Relaxed surfaces of CuPd10Sc12Sb12Ba2S2 (P-4m2)

Miller indices refer to the conventional cell with roughly a = 4.5 Å, c = 44.5 Å. A slab's termination, or an adsorbate's site, needn't be the most stable one. Unless it was free, the lattice is the bulk crystal's, which may come from another functional.

A (001) slab with Ba2S2 beyond the crystal's formula (4 Ba, 1 Cu, 10 Pd, 4 S, 12 Sb and 12 Sc atoms), relaxed in r2SCAN:
43
Lattice="4.4561 0 0 0 4.4561 0 0 0 63.772" pbc="T T F"
S 2.228 0 8.053
Ba 0 2.228 8.142
Ba 2.228 0 11.213
S 0 2.228 11.46
Sc 0 2.228 14.199
Sb 2.228 0 14.478
Pd 2.228 2.228 16.01
Sc 2.228 0 17.585
Sb 0 2.228 17.572
Pd 0 0 19.181
Sb 2.228 0 20.776
Sc 0 2.228 20.764
Pd 2.228 2.228 22.376
Sc 2.228 0 23.96
Sb 0 2.228 23.967
Pd 0 0 25.566
Sb 2.228 0 27.152
Sc 0 2.228 27.159
Pd 2.228 2.228 28.754
Sc 2.228 0 30.339
Sb 0 2.228 30.369
Cu 0 0 31.886
Sb 2.228 0 33.403
Sc 0 2.228 33.433
Pd 2.228 2.228 35.018
Sc 2.228 0 36.613
Sb 0 2.228 36.62
Pd 0 0 38.206
Sb 2.228 0 39.805
Sc 0 2.228 39.812
Pd 2.228 2.228 41.396
Sc 2.228 0 43.008
Sb 0 2.228 42.996
Pd 0 0 44.591
Sb 2.228 0 46.2
Sc 0 2.228 46.187
Pd 2.228 2.228 47.762
Sb 0 2.228 49.294
Sc 2.228 0 49.574
S 2.228 0 52.312
Ba 0 2.228 52.56
Ba 2.228 0 55.63
S 0 2.228 55.719

A (001) slab (2 Ba, 1 Cu, 10 Pd, 2 S, 12 Sb and 12 Sc atoms), relaxed in r2SCAN:
39
Lattice="4.4561 0 0 0 4.4561 0 0 0 57.1542" pbc="T T F"
Ba 2.228 0 7.934
S 0 2.228 8.293
Sc 0 2.228 10.922
Sb 2.228 0 11.168
Pd 2.228 2.228 12.707
Sc 2.228 0 14.284
Sb 0 2.228 14.268
Pd 0 0 15.876
Sb 2.228 0 17.472
Sc 0 2.228 17.463
Pd 2.228 2.228 19.069
Sc 2.228 0 20.657
Sb 0 2.228 20.661
Pd 0 0 22.259
Sb 2.228 0 23.846
Sc 0 2.228 23.855
Pd 2.228 2.228 25.446
Sc 2.228 0 27.032
Sb 0 2.228 27.061
Cu 0 0 28.577
Sb 2.228 0 30.094
Sc 0 2.228 30.122
Pd 2.228 2.228 31.709
Sc 2.228 0 33.299
Sb 0 2.228 33.309
Pd 0 0 34.895
Sb 2.228 0 36.493
Sc 0 2.228 36.497
Pd 2.228 2.228 38.085
Sc 2.228 0 39.692
Sb 0 2.228 39.683
Pd 0 0 41.278
Sb 2.228 0 42.886
Sc 0 2.228 42.87
Pd 2.228 2.228 44.448
Sb 0 2.228 45.986
Sc 2.228 0 46.232
S 2.228 0 48.862
Ba 0 2.228 49.22
